Relaxed structures: Fdd2 Sr3As4(010) on P63/mmc MoTe2(0001)

2 cells of Sr3As4(010) on 8 of MoTe2(0001), with [001] along [1-100]; the film is strained by +2.6% and −4.6% in the plane and +1.0% along its normal. The learned potential PET-MAD placed the film on the substrate, for up to three pairs of terminations. DFT then relaxed up to 6 Å on each side of the interface, with the rest of the substrate held and the rest of the film rigid, and the same atoms of each slab alone.

The interface (40 As, 32 Mo, 30 Sr and 64 Te atoms), relaxed in r2SCAN+rVV10:
166
Lattice="0 6.1415 0 -14.1833 0 0 0 0 64" pbc="T T F"
Te -12.415 1.024 7.654
Te -8.869 1.024 7.654
Te -5.324 1.024 7.654
Te -1.778 1.024 7.654
Te -10.642 4.094 7.654
Te -7.097 4.094 7.654
Te -3.551 4.094 7.654
Te -0.005 4.094 7.654
Mo -10.644 2.048 9.443
Mo -7.099 2.048 9.443
Mo -3.553 2.048 9.443
Mo -0.007 2.048 9.443
Mo -12.417 5.119 9.443
Mo -8.871 5.119 9.443
Mo -5.326 5.119 9.443
Mo -1.78 5.119 9.443
Te -12.416 1.024 11.237
Te -8.87 1.024 11.237
Te -5.325 1.024 11.237
Te -1.779 1.024 11.237
Te -10.643 4.094 11.237
Te -7.098 4.094 11.237
Te -3.552 4.094 11.237
Te -0.006 4.094 11.237
Te -10.637 2.047 14.715
Te -7.092 2.047 14.715
Te -3.546 2.047 14.715
Te 0 2.047 14.715
Te -12.41 5.118 14.715
Te -8.865 5.118 14.715
Te -5.319 5.118 14.715
Te -1.773 5.118 14.715
Mo -12.41 1.024 16.51
Mo -8.865 1.024 16.51
Mo -5.319 1.024 16.51
Mo -1.773 1.024 16.51
Mo -10.637 4.094 16.51
Mo -7.092 4.094 16.51
Mo -3.546 4.094 16.51
Mo 0 4.094 16.51
Te -10.637 2.047 18.305
Te -7.092 2.047 18.305
Te -3.546 2.047 18.305
Te 0 2.047 18.305
Te -12.41 5.118 18.305
Te -8.865 5.118 18.305
Te -5.319 5.118 18.305
Te -1.773 5.118 18.305
Te -12.41 1.024 21.834
Te -8.865 1.024 21.834
Te -5.319 1.024 21.834
Te -1.773 1.024 21.834
Te -10.637 4.094 21.834
Te -7.092 4.094 21.834
Te -3.546 4.094 21.834
Te 0 4.094 21.834
Mo -10.637 2.047 23.63
Mo -7.092 2.047 23.63
Mo -3.546 2.047 23.63
Mo 0 2.047 23.63
Mo -12.41 5.118 23.63
Mo -8.865 5.118 23.63
Mo -5.319 5.118 23.63
Mo -1.773 5.118 23.63
Te -12.41 1.024 25.425
Te -8.865 1.024 25.425
Te -5.319 1.024 25.425
Te -1.773 1.024 25.425
Te -10.637 4.094 25.425
Te -7.092 4.094 25.425
Te -3.546 4.094 25.425
Te 0 4.094 25.425
Te -10.657 2.091 28.929
Te -7.088 2.075 28.889
Te -3.517 2.059 28.875
Te -8.891 5.146 28.919
Te -5.312 5.135 28.861
Te -1.754 5.14 28.921
Te -14.168 2.064 28.951
Te -12.396 5.144 28.956
Mo -12.387 1.042 30.749
Mo -5.284 1.03 30.657
Mo -1.789 1.047 30.727
Mo -8.876 1.077 30.686
Mo -14.173 4.124 30.731
Mo -7.075 4.138 30.676
Mo -3.565 4.098 30.668
Mo -10.63 4.107 30.763
Te -7.047 2.083 32.433
Te -3.565 2.074 32.502
Te -0.009 2.051 32.509
Te -5.314 5.146 32.477
Te -1.82 5.129 32.488
Te -8.824 5.164 32.48
Te -10.607 2.068 32.563
Te -12.401 5.137 32.566
Sr -7.731 0.671 35.407
Sr -0.507 3.841 35.384
As -1.509 0.779 35.517
As -8.78 3.727 35.467
As -12.325 2.238 36.736
As -5.226 5.378 36.679
Sr -3.924 2.236 36.932
As -2.761 5.333 36.911
As -9.871 2.184 37.028
Sr -11.069 5.258 36.986
As -6.404 0.789 38.254
As -13.506 3.823 38.276
Sr -0.427 0.829 38.408
Sr -7.514 3.913 38.371
Sr -4.019 5.482 39.839
Sr -11.114 2.406 39.88
As -2.849 2.344 39.961
As -9.921 5.417 39.957
As -13.385 0.695 41.315
As -6.293 3.765 41.315
Sr -7.525 0.71 41.377
As -1.683 0.724 41.414
As -8.775 3.795 41.414
Sr -0.434 3.781 41.377
As -12.242 2.311 42.804
As -5.151 5.382 42.804
Sr -3.966 2.386 42.892
Sr -11.058 5.457 42.892
Sr -0.422 0.848 44.367
Sr -7.514 3.919 44.367
As -8.695 0.773 44.461
As -1.604 3.843 44.461
As -5.235 2.248 45.847
As -12.327 5.319 45.847
Sr -11.074 2.24 45.884
As -2.753 2.226 45.945
As -9.845 5.296 45.945
Sr -3.983 5.311 45.884
As -13.471 0.808 47.319
As -6.38 3.879 47.319
Sr -7.552 0.875 47.405
Sr -0.461 3.946 47.405
Sr -4.005 2.41 48.894
Sr -11.097 5.481 48.894
As -9.925 2.347 48.975
As -2.834 5.418 48.975
As -6.293 0.695 50.352
Sr -0.434 0.71 50.413
As -13.385 3.765 50.352
Sr -7.525 3.781 50.413
As -8.775 0.724 50.451
As -1.683 3.795 50.451
As -5.136 2.331 51.803
As -12.227 5.402 51.803
Sr -11.041 2.413 51.925
Sr -3.95 5.484 51.925
Sr -7.549 0.834 53.398
Sr -0.457 3.905 53.398
As -1.556 0.79 53.509
As -8.648 3.861 53.509
Sr -4.052 2.229 54.735
Sr -11.144 5.3 54.735
As -12.253 2.292 54.854
As -5.162 5.363 54.854
As -9.815 2.298 55.098
As -2.723 5.369 55.098
Sr -0.239 0.72 56.322
Sr -7.331 3.79 56.322
As -6.407 0.739 56.352
As -13.498 3.81 56.352

The strained slab of Fdd2 Sr3As4(010) alone (40 As and 30 Sr atoms), relaxed in r2SCAN+rVV10:
70
Lattice="0 6.1415 0 -14.1833 0 0 0 0 34.56" pbc="T T F"
Sr -7.735 0.711 6.839
As -1.586 0.734 6.827
As -8.677 3.805 6.827
Sr -0.643 3.782 6.839
As -12.346 2.267 8.082
As -5.254 5.338 8.082
As -9.894 2.28 8.336
As -2.803 5.351 8.336
Sr -3.934 2.212 8.411
Sr -11.026 5.282 8.411
As -6.422 0.766 9.653
As -13.514 3.837 9.653
Sr -0.445 0.826 9.765
Sr -7.536 3.897 9.765
Sr -11.123 2.406 11.248
Sr -4.031 5.477 11.248
As -2.842 2.345 11.367
As -9.933 5.416 11.367
As -13.389 0.684 12.708
As -6.297 3.754 12.708
Sr -7.529 0.699 12.769
As -1.687 0.714 12.807
As -8.779 3.784 12.807
Sr -0.438 3.77 12.769
As -12.246 2.3 14.196
As -5.155 5.371 14.196
Sr -3.97 2.375 14.284
Sr -11.062 5.446 14.284
Sr -0.426 0.837 15.759
Sr -7.518 3.908 15.759
As -8.7 0.762 15.854
As -1.608 3.832 15.854
As -5.239 2.237 17.24
As -12.331 5.308 17.24
Sr -11.078 2.229 17.276
As -2.758 2.215 17.337
As -9.849 5.286 17.337
Sr -3.987 5.3 17.276
As -13.475 0.797 18.712
As -6.384 3.868 18.712
Sr -7.556 0.864 18.798
Sr -0.465 3.935 18.798
Sr -4.01 2.399 20.286
Sr -11.101 5.47 20.286
As -9.93 2.336 20.367
As -2.838 5.407 20.367
As -6.297 0.684 21.745
As -13.389 3.754 21.745
As -8.779 0.714 21.844
Sr -0.438 0.699 21.806
Sr -7.529 3.77 21.806
As -1.687 3.784 21.844
As -5.14 2.32 23.196
As -12.232 5.391 23.196
Sr -11.046 2.402 23.317
Sr -3.954 5.473 23.317
Sr -7.553 0.823 24.79
Sr -0.461 3.894 24.79
As -1.56 0.779 24.902
As -8.652 3.85 24.902
Sr -4.056 2.218 26.128
Sr -11.148 5.289 26.128
As -12.257 2.281 26.246
As -5.166 5.352 26.246
As -9.819 2.287 26.49
As -2.727 5.358 26.49
As -6.411 0.729 27.744
Sr -0.243 0.709 27.715
As -13.502 3.799 27.744
Sr -7.335 3.779 27.715
